Relaxed point defects in Cs2In2As2O (C2/m)

Each is one defect in a periodic cell, named by the atoms that it adds and removes. Nearby atoms may have rearranged, and its site needn't be the most stable one. Unless it was free, the lattice is the bulk crystal's, which may come from another functional.

O in place of one In atom (As16Cs16In15O9, charge -1), loosely relaxed in r2SCAN+rVV10:
56
Lattice="4.3461 -8.6716 -7.18 -4.3461 -8.6716 7.18 -13.1472 0 -0.0251" pbc="T T T"
As -5.739 -10.385 -5.463
As 0.647 -8.674 -5.483
As -5.75 -6.954 -5.46
O -6.635 -8.67 -5.422
Cs -9.275 -10.536 -5.124
Cs -9.281 -6.799 -5.118
Cs -2.702 -8.66 -4.741
Cs -6.01 -12.986 -2.307
Cs 0.691 -10.897 -2.305
Cs 0.695 -6.461 -2.305
Cs -6.001 -4.365 -2.314
Cs -5.935 -8.677 -2.243
As -9.499 -13.095 -1.707
As -2.884 -10.875 -1.74
As -9.491 -8.675 -1.709
As -2.877 -6.477 -1.728
As -9.487 -4.247 -1.703
In -8.633 -15.445 -0.592
In -8.628 -1.894 -0.602
In -2.052 -13.079 -0.453
In -8.63 -10.894 -0.46
In -8.632 -6.454 -0.461
In -2.042 -4.26 -0.464
In -2.044 -8.681 -0.448
O -6.633 -15.168 0.027
O -13.163 -13.131 0.021
O -6.583 -10.859 -0.001
O 0.002 -8.673 -0.033
O -6.583 -6.479 -0.004
O -13.154 -4.213 0.018
O -6.622 -2.175 -0.016
In -4.58 -15.185 0.399
In -11.123 -13.174 0.437
In -11.115 -4.162 0.435
In -4.576 -2.155 0.392
In -4.536 -10.873 0.468
In -11.141 -8.665 0.476
In -4.537 -6.466 0.47
As -10.249 -10.926 1.742
As -10.247 -6.406 1.744
As -3.687 -13.054 1.775
As -3.683 -8.669 1.75
As -3.675 -4.287 1.761
Cs -7.268 -13.13 2.205
Cs -13.829 -10.938 2.233
Cs -7.203 -8.663 2.223
Cs -13.834 -6.392 2.241
Cs -7.252 -4.199 2.213
Cs -10.129 -8.691 4.748
As -13.577 -8.665 4.933
Cs -3.648 -10.601 5.062
Cs -3.654 -6.745 5.067
As -7.371 -10.911 5.29
As -7.372 -6.431 5.302
In -6.564 -8.675 6.532
O -4.611 -8.672 6.977

O in place of one In atom (As16Cs16In15O9, charge -3), loosely relaxed in r2SCAN+rVV10:
56
Lattice="4.3461 -8.6716 -7.18 -4.3461 -8.6716 7.18 -13.1472 0 -0.0251" pbc="T T T"
As 0.546 -8.693 -5.449
Cs -9.341 -10.643 -5.085
Cs -9.478 -6.714 -5.061
As -5.962 -6.244 -4.98
Cs -2.989 -8.682 -4.894
Cs -6.003 -13.01 -2.389
Cs -5.971 -8.739 -2.357
Cs 0.658 -10.934 -2.304
Cs 0.636 -6.494 -2.3
Cs -6.066 -4.246 -2.259
As -2.944 -10.868 -1.761
As -9.518 -8.729 -1.795
As -2.946 -6.511 -1.757
As -9.548 -4.367 -1.789
As -3.01 -2.279 -1.798
As -9.546 -13.101 -1.665
In -8.565 -15.442 -0.776
In -2.042 -13.052 -0.482
In -8.659 -10.885 -0.451
In -2.064 -8.691 -0.47
In -8.663 -6.521 -0.517
In -8.752 -2.03 -0.484
In -2.032 -4.352 -0.437
O -6.584 -15.122 -0.134
O -0.021 -8.704 -0.073
O -0.009 -13.009 -0.029
O -6.599 -10.827 -0.025
O -6.614 -6.569 -0.019
O -13.149 -4.392 0.013
O -6.662 -2.206 0.013
In -4.589 -15.184 0.392
In -11.145 -8.686 0.439
In -4.573 -6.521 0.436
In -4.56 -10.872 0.452
In -11.069 -4.332 0.509
In -4.635 -2.2 0.454
In -11.11 -13.036 0.579
O -9.44 -15.993 1.015
As -3.687 -13.043 1.74
As -10.251 -10.787 1.75
As -10.244 -6.572 1.734
As -10.217 -2.206 1.718
As -3.682 -8.691 1.76
As -3.694 -4.358 1.757
Cs -7.262 -13.103 2.204
Cs -13.835 -10.953 2.228
Cs -7.208 -8.68 2.247
Cs -7.276 -4.334 2.239
Cs -13.829 -6.468 2.273
Cs -10.118 -8.744 4.794
As -13.508 -8.801 4.916
Cs -3.609 -10.625 5.249
Cs -3.585 -6.797 5.286
As -7.345 -6.462 5.33
In -6.578 -8.703 6.617
O -4.646 -8.694 7.133

O in place of one In atom (As16Cs16In15O9, charge -5), loosely relaxed in r2SCAN+rVV10:
56
Lattice="4.3461 -8.6716 -7.18 -4.3461 -8.6716 7.18 -13.1472 0 -0.0251" pbc="T T T"
O -6.215 -9.181 -6.636
As -6.201 -7.446 -6.034
As 0.57 -8.664 -5.377
Cs -8.86 -10.332 -5.178
Cs -9.463 -6.586 -5.035
Cs -2.996 -8.676 -4.878
Cs -5.961 -8.685 -2.384
Cs 0.7 -6.426 -2.268
Cs -6.107 -4.18 -2.326
Cs -6.07 -13.09 -2.209
Cs 0.735 -10.926 -2.193
As -3.109 -15.077 -1.78
As -2.944 -10.795 -1.759
As -9.476 -8.632 -1.806
As -2.864 -6.423 -1.764
As -9.547 -4.253 -1.752
As -3.002 -2.223 -1.821
As -9.538 -13.025 -1.722
In -8.737 -15.392 -0.649
In -2.089 -12.998 -0.458
In -8.717 -10.863 -0.463
In -2.013 -8.64 -0.465
In -8.648 -6.43 -0.505
In -1.948 -4.221 -0.426
In -8.86 -1.811 -0.335
O -0.387 -17.181 -0.101
O 0.031 -8.614 -0.071
O -6.549 -6.467 -0.104
O -0.07 -12.973 -0.049
O -6.624 -10.778 0.005
O -13.066 -4.213 0.021
O -6.663 -2.108 0
O -6.693 -15.145 0.1
In -4.513 -6.438 0.399
In -4.664 -15.161 0.5
In -4.586 -10.804 0.45
In -11.077 -8.63 0.5
In -4.65 -2.142 0.462
In -10.986 -4.297 0.553
In -11.144 -13.291 0.777
As -3.665 -8.616 1.743
As -3.602 -4.278 1.736
As -3.747 -12.973 1.783
As -10.156 -10.686 1.781
As -10.205 -6.511 1.764
As -9.794 -2.665 2.121
Cs -7.435 -13.099 2.166
Cs -13.742 -10.936 2.206
Cs -7.2 -8.63 2.222
Cs -13.774 -6.358 2.311
Cs -7.033 -4.483 2.342
As -13.352 -8.705 4.812
Cs -10.073 -8.695 4.799
Cs -3.622 -6.671 5.216
Cs -3.485 -10.412 5.349
In -6.662 -8.642 6.634

O in place of one In atom (As16Cs16In15O9, charge +2, atomic moments summing to 0.5 μB), loosely relaxed in r2SCAN+rVV10:
56
Lattice="4.3461 -8.6716 -7.18 -4.3461 -8.6716 7.18 -13.1472 0 -0.0251" pbc="T T T"
As -7.091 -9.367 -5.941
As 0.705 -8.762 -5.266
Cs -2.902 -8.667 -4.851
Cs -9.363 -6.565 -4.779
Cs -9.639 -11.112 -4.643
Cs -5.792 -13.017 -2.284
Cs 0.566 -10.841 -2.245
Cs -5.993 -8.734 -2.195
Cs 0.64 -6.512 -2.206
Cs -5.971 -4.357 -2.166
As -2.958 -10.883 -1.757
As -9.371 -13.09 -1.73
As -9.528 -8.746 -1.682
As -2.943 -6.539 -1.744
As -2.901 -2.147 -1.701
As -2.845 -15.319 -1.616
As -9.541 -4.323 -1.601
In -8.197 -15.14 -0.621
In -2.053 -8.715 -0.454
In -2.07 -4.342 -0.456
In -8.72 -2.044 -0.543
In -2.057 -13.042 -0.435
In -8.57 -10.9 -0.396
In -8.656 -6.571 -0.374
O -0.008 -12.933 -0.092
O -6.529 -10.875 0.001
O -13.169 -8.741 0.017
O -6.598 -6.562 -0.024
O -0.042 -4.385 0.045
O -6.719 -2.11 0.12
In -11.153 -13.097 0.306
O -6.438 -15.129 0.362
O -13.033 -0.537 0.409
In -4.501 -10.873 0.515
In -11.145 -8.779 0.503
In -4.559 -6.549 0.463
In -4.621 -2.151 0.504
As -10.532 -15.889 0.582
In -4.373 -15.216 0.632
In -11.184 -4.349 0.601
As -3.739 -4.343 1.719
As -10.234 -11.054 1.768
As -3.631 -8.688 1.777
As -10.25 -6.611 1.831
As -3.547 -12.994 1.855
Cs -13.784 -10.909 2.242
Cs -13.848 -6.488 2.182
Cs -7.259 -4.351 2.241
Cs -7.159 -8.721 2.301
Cs -7.115 -13.01 2.386
Cs -3.873 -6.342 4.642
Cs -10.118 -8.786 4.799
Cs -3.579 -10.673 5.027
As -13.511 -8.512 5.168
O -15.019 -7.779 5.948
In -6.329 -8.813 6.942

O in place of one In atom (As16Cs16In15O9, charge -2, atomic moments summing to 0.5 μB), loosely relaxed in r2SCAN+rVV10:
56
Lattice="4.3461 -8.6716 -7.18 -4.3461 -8.6716 7.18 -13.1472 0 -0.0251" pbc="T T T"
As 0.533 -8.693 -5.465
As -6.292 -6.635 -5.293
Cs -9.327 -10.629 -5.087
Cs -9.603 -6.673 -5.025
Cs -2.928 -8.831 -4.848
Cs -5.997 -12.993 -2.417
Cs 0.625 -10.913 -2.338
Cs -5.962 -8.771 -2.278
Cs 0.624 -6.486 -2.276
Cs -6.031 -4.316 -2.262
As -2.953 -10.874 -1.756
As -9.524 -8.729 -1.79
As -2.942 -6.526 -1.764
As -9.536 -4.377 -1.791
As -2.981 -2.269 -1.823
As -9.557 -13.09 -1.686
In -8.499 -15.36 -0.754
In -2.09 -13.052 -0.48
In -8.655 -10.894 -0.467
In -2.075 -8.709 -0.459
In -8.658 -6.53 -0.497
In -8.718 -2.075 -0.479
In -2.035 -4.349 -0.44
O -6.488 -15.091 -0.349
O -0.029 -8.713 -0.053
O -0.294 -17.305 -0.015
O -0.069 -12.965 0.002
O -6.612 -10.833 -0.004
O -6.605 -6.573 -0.025
O -13.149 -4.379 0.015
O -6.629 -2.257 -0.049
In -4.562 -15.185 0.365
In -11.152 -8.722 0.438
In -4.603 -2.214 0.42
In -11.189 -13.047 0.484
In -4.573 -10.886 0.47
In -4.565 -6.522 0.454
In -11.078 -4.327 0.505
O -8.947 -15.402 1.382
As -10.26 -10.884 1.75
As -10.261 -6.591 1.732
As -10.192 -2.193 1.725
As -3.717 -13.053 1.768
As -3.689 -8.7 1.77
As -3.685 -4.356 1.768
Cs -7.282 -13.126 2.203
Cs -7.248 -4.359 2.231
Cs -13.857 -10.913 2.284
Cs -7.211 -8.701 2.259
Cs -13.828 -6.477 2.27
Cs -10.143 -8.748 4.79
As -13.6 -8.727 5.089
Cs -3.642 -6.772 5.177
Cs -3.618 -10.615 5.266
As -7.314 -6.47 5.305
In -6.567 -8.694 6.61

As in place of one O atom (As17Cs16In16O7, charge -1), loosely relaxed in r2SCAN+rVV10:
56
Lattice="4.3461 -8.6716 -7.18 -4.3461 -8.6716 7.18 -13.1472 0 -0.0251" pbc="T T T"
In -6.525 -8.609 -6.581
As 0.575 -8.651 -5.413
As -5.711 -10.866 -5.325
Cs -2.888 -8.631 -4.853
Cs -9.461 -6.548 -4.913
Cs -9.493 -10.972 -4.486
Cs -5.969 -12.985 -2.305
Cs -5.937 -8.63 -2.279
Cs 0.649 -6.498 -2.285
Cs -5.991 -4.331 -2.323
Cs 0.623 -10.815 -2.234
As -2.899 -10.812 -1.784
As -2.906 -6.43 -1.767
As -9.522 -4.293 -1.78
As -9.507 -13.032 -1.705
As -9.476 -8.62 -1.721
In -8.588 -15.171 -0.45
In -2.029 -13.031 -0.531
In -2.036 -8.614 -0.492
In -1.988 -4.204 -0.459
In -8.6 -2.154 -0.458
In -8.62 -10.826 -0.446
In -8.623 -6.42 -0.436
O -6.577 -15.071 0.012
O -0.004 -13.05 0.002
O -6.572 -10.81 -0.014
O -13.143 -8.698 -0.029
O -6.572 -6.47 0
O 0.005 -4.602 -0.008
O -6.576 -2.22 0.002
As 0.019 -0.743 -0.047
In -4.554 -15.179 0.411
In -4.522 -10.83 0.411
In -4.519 -6.426 0.43
In -11.161 -4.189 0.448
In -11.117 -13.016 0.477
In -11.107 -8.6 0.475
In -4.551 -2.157 0.451
As -3.626 -13.043 1.654
As -10.247 -10.812 1.749
As -3.665 -8.638 1.705
As -10.244 -6.422 1.758
As -3.617 -4.294 1.772
As -10.116 -15.074 1.853
Cs -13.768 -10.811 2.211
Cs -7.165 -12.969 2.285
Cs -7.199 -8.625 2.26
Cs -13.795 -6.479 2.267
Cs -7.15 -4.31 2.303
Cs -3.676 -11.066 4.436
Cs -10.253 -8.668 4.826
Cs -3.679 -6.576 4.874
As -7.45 -10.883 5.317
As -7.375 -6.437 5.292
As -13.715 -8.649 5.396
In -6.616 -8.634 6.573

As in place of one Cs atom (As17Cs15In16O8, charge +2), relaxed in r2SCAN+rVV10:
56
Lattice="4.3461 -8.6716 -7.18 -4.3461 -8.6716 7.18 -13.1472 0 -0.0251" pbc="T T T"
In -6.876 -8.67 -6.933
As 0.733 -8.668 -5.399
As -6.005 -6.701 -5.352
As -6.015 -10.634 -5.332
Cs -9.524 -10.849 -4.973
Cs -9.527 -6.486 -4.951
Cs -2.768 -8.668 -4.714
As -6.224 -8.655 -3.469
Cs -5.903 -12.99 -2.282
Cs 0.662 -10.826 -2.278
As -8.463 -8.664 -2.321
Cs 0.628 -6.515 -2.284
Cs -5.916 -4.362 -2.28
As -2.974 -15.148 -1.752
As -2.945 -10.846 -1.767
As -2.972 -6.505 -1.767
As -2.984 -2.201 -1.755
As -9.479 -13.11 -1.569
As -9.493 -4.24 -1.57
In -8.417 -10.802 -0.584
In -8.428 -6.545 -0.57
In -2.096 -8.677 -0.485
In -8.525 -15.301 -0.423
In -2.075 -12.986 -0.444
In -2.094 -4.362 -0.443
In -8.539 -2.052 -0.408
O 0.014 -8.645 -0.205
O -13.171 -12.976 0.036
O -6.555 -2.118 0.043
O -6.55 -15.245 0.063
O -13.191 -4.351 0.052
O -6.577 -11.059 0.264
O -6.59 -6.305 0.289
In -4.532 -10.802 0.447
In -4.51 -15.166 0.515
In -11.174 -12.981 0.491
In -4.54 -6.546 0.457
In -11.188 -4.36 0.484
In -4.518 -2.171 0.518
In -11.356 -8.665 0.726
As -10.152 -10.765 1.575
As -10.166 -6.563 1.589
As -3.652 -12.989 1.785
As -3.596 -8.676 1.787
As -3.664 -4.354 1.786
Cs -7.227 -13.042 2.314
Cs -13.87 -10.922 2.34
Cs -7.133 -8.669 2.341
Cs -13.879 -6.409 2.34
Cs -7.221 -4.296 2.319
Cs -3.819 -10.891 4.833
Cs -3.808 -6.467 4.837
Cs -10.208 -8.688 4.898
As -13.822 -8.678 5.367
In -6.466 -8.677 6.665
O -4.419 -8.673 7.056

As in place of one Cs atom (As17Cs15In16O8, charge -2), relaxed in r2SCAN+rVV10:
56
Lattice="4.3461 -8.6716 -7.18 -4.3461 -8.6716 7.18 -13.1472 0 -0.0251" pbc="T T T"
In -6.692 -8.668 -6.747
As 0.672 -8.667 -5.45
Cs -9.322 -10.825 -4.91
Cs -9.317 -6.515 -4.874
Cs -2.98 -8.662 -4.81
Cs 0.496 -6.288 -2.453
Cs 0.487 -11.079 -2.447
Cs -5.87 -12.916 -2.342
As -10.33 -8.701 -2.308
Cs -5.869 -4.436 -2.338
As -7.895 -8.67 -1.958
As -2.839 -15.159 -1.769
As -9.398 -12.923 -1.835
As -9.396 -4.419 -1.831
As -2.841 -2.182 -1.767
As -2.939 -10.822 -1.719
As -2.94 -6.529 -1.716
In -8.556 -15.121 -0.54
In -8.379 -10.796 -0.481
In -8.375 -6.549 -0.478
In -8.556 -2.218 -0.537
In -1.981 -12.991 -0.441
In -2.046 -8.676 -0.413
In -1.981 -4.36 -0.449
O -6.515 -15.173 -0.094
O -13.071 -13.001 -0.083
O -13.072 -4.344 -0.082
O -6.517 -2.168 -0.086
In -11.161 -8.672 0.183
O -13.253 -8.673 0.272
In -4.499 -15.152 0.43
In -11.017 -12.933 0.371
O -6.51 -11.212 0.382
O -6.513 -6.133 0.389
In -11.017 -4.4 0.369
In -4.497 -2.182 0.431
In -4.503 -10.821 0.502
In -4.504 -6.518 0.502
As -10.151 -10.749 1.618
As -10.156 -6.592 1.608
As -10.167 -15.136 1.66
As -10.165 -2.201 1.663
As -3.542 -13.016 1.761
As -3.638 -8.669 1.833
As -3.545 -4.326 1.755
Cs -13.688 -10.823 2.275
Cs -7.167 -8.665 2.313
Cs -13.691 -6.508 2.273
Cs -7.165 -4.246 2.345
Cs -7.167 -13.081 2.351
Cs -3.627 -10.842 4.909
Cs -10.223 -8.678 4.87
Cs -3.62 -6.513 4.909
As -13.771 -8.67 5.377
In -6.337 -8.67 6.735
O -17.423 -8.675 7.092

As in place of one Cs atom (As17Cs15In16O8, charge -4), loosely relaxed in r2SCAN+rVV10:
56
Lattice="4.3461 -8.6716 -7.18 -4.3461 -8.6716 7.18 -13.1472 0 -0.0251" pbc="T T T"
O -8.763 -8.686 -7.186
In -6.704 -8.642 -6.732
As 0.688 -8.599 -5.394
Cs -9.312 -6.431 -4.974
Cs -9.364 -10.765 -4.885
Cs -2.981 -8.649 -4.861
Cs -5.758 -13.192 -2.501
As -5.73 -9.228 -2.465
Cs 0.592 -10.811 -2.337
Cs 0.64 -6.55 -2.256
Cs -5.898 -4.413 -2.224
As -9.514 -4.328 -1.882
As -3.398 -10.709 -1.782
As -2.884 -6.504 -1.848
As -2.829 -15.173 -1.706
As -9.234 -12.736 -1.713
As -9.649 -8.735 -1.718
As -2.923 -2.191 -1.696
In -7.709 -10.474 -1.146
In -8.711 -6.555 -0.595
In -8.544 -15.054 -0.523
In -1.882 -12.812 -0.523
In -2.108 -8.673 -0.497
In -5.104 -7.562 -0.524
In -8.578 -2.201 -0.526
In -2.161 -4.43 -0.362
O -6.489 -15.169 -0.115
O -12.922 -13.083 -0.091
O -0.068 -8.759 -0.038
O -6.732 -6.35 -0.01
O -0.05 -4.37 -0.022
O -6.548 -2.174 0.011
In -11.146 -4.346 0.358
In -4.469 -15.087 0.479
In -10.931 -12.78 0.495
In -11.149 -8.854 0.522
In -4.57 -10.863 0.646
O -6.656 -10.838 0.622
In -4.489 -2.182 0.572
As -10.199 -2.226 1.635
As -10.141 -15.123 1.666
As -3.767 -8.519 1.676
As -10.31 -6.526 1.652
As -3.647 -13.021 1.882
As -3.585 -4.273 1.858
As -10.525 -10.799 2.144
Cs -7.08 -4.493 2.18
Cs -7.344 -12.948 2.297
Cs -13.997 -10.761 2.319
Cs -7.365 -8.672 2.347
Cs -13.83 -6.483 2.266
Cs -3.776 -10.826 4.92
Cs -10.23 -8.684 5.01
Cs -3.612 -6.393 4.964
As -13.791 -8.633 5.394
In -6.375 -8.676 6.747

As in place of one Cs atom (As17Cs15In16O8, charge +1, atomic moments summing to 0.5 μB), relaxed in r2SCAN+rVV10:
56
Lattice="4.3461 -8.6716 -7.18 -4.3461 -8.6716 7.18 -13.1472 0 -0.0251" pbc="T T T"
In -6.838 -8.663 -6.845
As -5.963 -10.758 -5.392
As 0.702 -8.669 -5.393
As -5.953 -6.569 -5.409
Cs -9.497 -10.85 -4.966
Cs -9.494 -6.479 -4.945
Cs -2.886 -8.663 -4.728
As -6.557 -8.686 -3.527
Cs -5.892 -12.954 -2.285
Cs 0.684 -10.807 -2.273
Cs 0.666 -6.541 -2.276
Cs -5.901 -4.4 -2.289
As -8.701 -8.678 -2.155
As -2.926 -10.835 -1.759
As -2.942 -6.514 -1.753
As -2.954 -15.158 -1.75
As -9.459 -13.044 -1.67
As -9.471 -4.3 -1.657
As -2.957 -2.19 -1.746
In -8.551 -15.234 -0.452
In -2.062 -12.987 -0.454
In -8.448 -10.808 -0.527
In -2.062 -8.676 -0.463
In -8.452 -6.548 -0.527
In -2.072 -4.363 -0.451
In -8.555 -2.108 -0.453
O 0.041 -8.658 -0.142
O -6.558 -15.223 0.033
O -0.015 -12.98 0.027
O -0.023 -4.349 0.034
O -6.559 -2.131 0.013
O -6.576 -11.048 0.282
O -6.586 -6.314 0.296
In -11.148 -13.007 0.434
In -4.528 -10.796 0.447
In -11.157 -4.333 0.442
In -4.523 -15.163 0.505
In -4.534 -6.547 0.453
In -4.527 -2.174 0.506
In -11.283 -8.669 0.724
As -10.182 -10.807 1.628
As -10.182 -6.53 1.628
As -3.64 -12.988 1.776
As -3.596 -8.673 1.792
As -3.652 -4.351 1.779
Cs -7.204 -13.038 2.331
Cs -13.848 -10.913 2.323
Cs -7.145 -8.668 2.335
Cs -13.85 -6.418 2.322
Cs -7.204 -4.295 2.328
Cs -3.777 -10.866 4.857
Cs -10.23 -8.679 4.922
Cs -3.772 -6.49 4.856
As -13.83 -8.673 5.386
In -6.443 -8.674 6.696
O -4.39 -8.674 7.091

As in place of one Cs atom (As17Cs15In16O8, charge -1, atomic moments summing to 0.5 μB), relaxed in r2SCAN+rVV10:
56
Lattice="4.3461 -8.6716 -7.18 -4.3461 -8.6716 7.18 -13.1472 0 -0.0251" pbc="T T T"
In -6.697 -8.667 -6.759
As 0.675 -8.668 -5.448
Cs -9.331 -10.836 -4.974
Cs -9.326 -6.505 -4.943
Cs -2.977 -8.663 -4.804
Cs 0.485 -11.037 -2.422
Cs 0.506 -6.334 -2.415
Cs -5.861 -12.933 -2.344
As -10.245 -8.708 -2.256
Cs -5.86 -4.418 -2.338
As -7.884 -8.67 -1.927
As -2.852 -15.161 -1.771
As -9.399 -12.921 -1.836
As -9.392 -4.418 -1.834
As -2.853 -2.18 -1.768
As -2.938 -10.822 -1.726
As -2.937 -6.529 -1.726
In -8.556 -15.134 -0.533
In -1.994 -12.995 -0.451
In -1.992 -4.357 -0.462
In -8.555 -2.205 -0.529
In -8.38 -10.854 -0.433
In -2.05 -8.676 -0.422
In -8.377 -6.493 -0.436
O -6.518 -15.167 -0.098
O -13.08 -13.001 -0.099
O -13.077 -4.344 -0.107
O -6.518 -2.173 -0.088
O -13.235 -8.67 0.223
In -11.158 -8.673 0.289
In -4.503 -15.155 0.431
In -11.033 -12.962 0.361
O -6.502 -11.204 0.361
O -6.501 -6.137 0.359
In -11.032 -4.37 0.357
In -4.5 -2.181 0.434
In -4.489 -10.825 0.501
In -4.487 -6.514 0.499
As -10.161 -10.769 1.62
As -10.165 -6.572 1.607
As -10.168 -15.138 1.664
As -10.168 -2.197 1.668
As -3.549 -13.021 1.765
As -3.632 -8.67 1.822
As -3.545 -4.321 1.758
Cs -13.711 -10.829 2.27
Cs -7.154 -8.662 2.329
Cs -13.71 -6.503 2.27
Cs -7.15 -13.091 2.361
Cs -7.147 -4.238 2.356
Cs -3.643 -10.835 4.89
Cs -10.225 -8.678 4.879
Cs -3.639 -6.521 4.891
As -13.776 -8.67 5.369
In -6.345 -8.669 6.725
O -17.434 -8.671 7.106

As in place of one Cs atom (As17Cs15In16O8, charge -3, atomic moments summing to 0.5 μB), loosely relaxed in r2SCAN+rVV10:
56
Lattice="4.3461 -8.6716 -7.18 -4.3461 -8.6716 7.18 -13.1472 0 -0.0251" pbc="T T T"
In -6.717 -8.641 -6.758
As 0.674 -8.606 -5.402
Cs -9.371 -10.772 -4.879
Cs -9.325 -6.497 -4.902
Cs -3.032 -8.688 -4.832
Cs -5.748 -13.128 -2.504
As -5.756 -9.348 -2.393
Cs 0.604 -10.809 -2.321
Cs 0.626 -6.54 -2.257
Cs -5.904 -4.394 -2.234
As -9.52 -4.323 -1.903
As -2.883 -6.531 -1.828
As -2.85 -15.159 -1.729
As -9.29 -12.745 -1.714
As -2.984 -10.852 -1.714
As -9.634 -8.72 -1.71
As -2.922 -2.168 -1.716
In -7.785 -10.516 -1.049
In -8.704 -6.528 -0.594
In -8.576 -15.054 -0.535
In -5.091 -7.545 -0.501
In -8.587 -2.192 -0.547
In -1.971 -12.977 -0.423
In -2.043 -8.65 -0.439
In -2.155 -4.411 -0.369
O -6.529 -15.148 -0.093
O -13.045 -12.96 -0.112
O -0.045 -4.367 -0.079
O -13.121 -17.328 -0.018
O -0.013 -8.707 0.009
O -6.724 -6.359 -0.012
O -6.559 -2.16 -0.015
In -11.151 -4.336 0.332
In -4.523 -15.13 0.477
In -10.999 -12.77 0.477
In -11.108 -8.819 0.548
In -4.509 -2.175 0.543
In -4.561 -10.824 0.578
O -6.638 -10.912 0.652
As -10.204 -15.103 1.64
As -10.216 -2.213 1.626
As -3.772 -8.513 1.676
As -10.285 -6.485 1.662
As -3.605 -13.024 1.804
As -3.588 -4.257 1.838
As -10.483 -10.814 2.112
Cs -7.082 -4.45 2.156
Cs -7.313 -13.006 2.322
Cs -13.965 -10.755 2.293
Cs -7.349 -8.661 2.343
Cs -13.808 -6.443 2.259
Cs -3.766 -10.821 4.902
Cs -3.612 -6.386 4.942
Cs -10.257 -8.67 4.962
As -13.804 -8.622 5.377
In -6.376 -8.676 6.754

As in place of one In atom (As17Cs16In15O8, charge +2), loosely relaxed in r2SCAN+rVV10:
56
Lattice="4.3461 -8.6716 -7.18 -4.3461 -8.6716 7.18 -13.1472 0 -0.0251" pbc="T T T"
O -8.488 -8.672 -7.147
As -6.773 -8.668 -6.801
As -5.98 -10.652 -5.534
As -5.981 -6.686 -5.537
As 0.76 -8.666 -5.417
Cs -2.795 -8.663 -4.851
Cs -9.462 -10.88 -4.839
Cs -9.461 -6.444 -4.84
Cs -5.917 -12.993 -2.295
Cs 0.617 -10.828 -2.298
Cs 0.616 -6.528 -2.296
Cs -5.918 -4.363 -2.293
Cs -5.931 -8.677 -2.25
As -2.862 -15.198 -1.769
As -9.477 -13.017 -1.767
As -2.932 -10.841 -1.768
As -2.93 -6.502 -1.766
As -9.484 -4.328 -1.763
As -2.862 -2.148 -1.768
As -9.495 -8.672 -1.75
In -8.578 -15.142 -0.482
In -2.047 -13.002 -0.467
In -8.598 -10.835 -0.451
In -2.046 -8.673 -0.461
In -2.049 -4.345 -0.461
In -8.579 -2.206 -0.479
In -8.599 -6.511 -0.45
O -6.565 -15.254 -0.032
O -0.014 -13.018 0.003
O -6.572 -10.876 0.001
O -13.157 -8.673 -0.003
O -6.572 -6.467 0.003
O -0.019 -4.329 0.021
O -6.568 -2.09 -0.02
In -4.514 -15.189 0.439
In -11.14 -13 0.388
In -11.125 -8.667 0.439
In -11.142 -4.336 0.396
In -4.515 -2.145 0.442
In -4.536 -10.837 0.461
In -4.536 -6.502 0.461
As -3.666 -13.027 1.742
As -3.673 -4.312 1.745
As -10.237 -10.881 1.755
As -3.653 -8.67 1.757
As -10.236 -6.461 1.757
Cs -13.802 -10.831 2.247
Cs -13.799 -6.496 2.246
Cs -7.199 -13.009 2.288
Cs -7.206 -8.665 2.29
Cs -7.205 -4.316 2.291
Cs -3.714 -10.91 4.791
Cs -3.713 -6.449 4.791
Cs -10.326 -8.677 4.855
As -13.988 -8.675 5.536
In -6.364 -8.674 6.727

As in place of one In atom (As17Cs16In15O8, charge +1, atomic moments summing to 0.5 μB), loosely relaxed in r2SCAN+rVV10:
56
Lattice="4.3461 -8.6716 -7.18 -4.3461 -8.6716 7.18 -13.1472 0 -0.0251" pbc="T T T"
O -8.634 -8.673 -7.127
As -6.865 -8.668 -6.858
As -5.955 -10.712 -5.491
As -5.959 -6.629 -5.492
As 0.72 -8.667 -5.416
Cs -9.443 -10.858 -4.853
Cs -2.828 -8.666 -4.866
Cs -9.442 -6.464 -4.848
Cs -5.927 -13.002 -2.303
Cs 0.632 -10.841 -2.283
Cs -5.926 -8.676 -2.277
Cs 0.631 -6.515 -2.281
Cs -5.926 -4.351 -2.305
As -2.875 -15.185 -1.759
As -9.467 -13.019 -1.761
As -2.924 -10.841 -1.765
As -9.486 -8.671 -1.764
As -2.921 -6.498 -1.761
As -9.467 -4.327 -1.761
As -2.875 -2.158 -1.759
In -8.614 -15.205 -0.492
In -2.039 -13.002 -0.452
In -8.604 -10.838 -0.461
In -2.039 -8.673 -0.454
In -8.604 -6.508 -0.46
In -8.614 -2.145 -0.488
In -2.036 -4.341 -0.448
O -6.58 -15.228 -0.026
O -13.149 -13.022 -0.015
O -6.572 -10.864 -0.004
O -13.148 -8.671 -0.01
O -6.571 -6.479 -0.006
O -13.148 -4.325 0
O -6.582 -2.114 -0.017
In -4.537 -15.182 0.445
In -11.115 -13.013 0.423
In -11.113 -8.671 0.443
In -11.112 -4.327 0.427
In -4.537 -2.152 0.445
In -4.537 -10.837 0.46
In -4.536 -6.5 0.46
As -3.671 -13.022 1.754
As -10.227 -10.863 1.757
As -3.661 -8.67 1.761
As -10.226 -6.483 1.757
As -3.675 -4.317 1.753
Cs -7.22 -13.022 2.275
Cs -13.787 -10.831 2.254
Cs -7.207 -8.664 2.293
Cs -13.787 -6.496 2.255
Cs -7.221 -4.308 2.281
Cs -3.693 -10.888 4.83
Cs -3.693 -6.47 4.828
Cs -10.276 -8.677 4.857
As -13.848 -8.674 5.331
In -6.384 -8.673 6.736
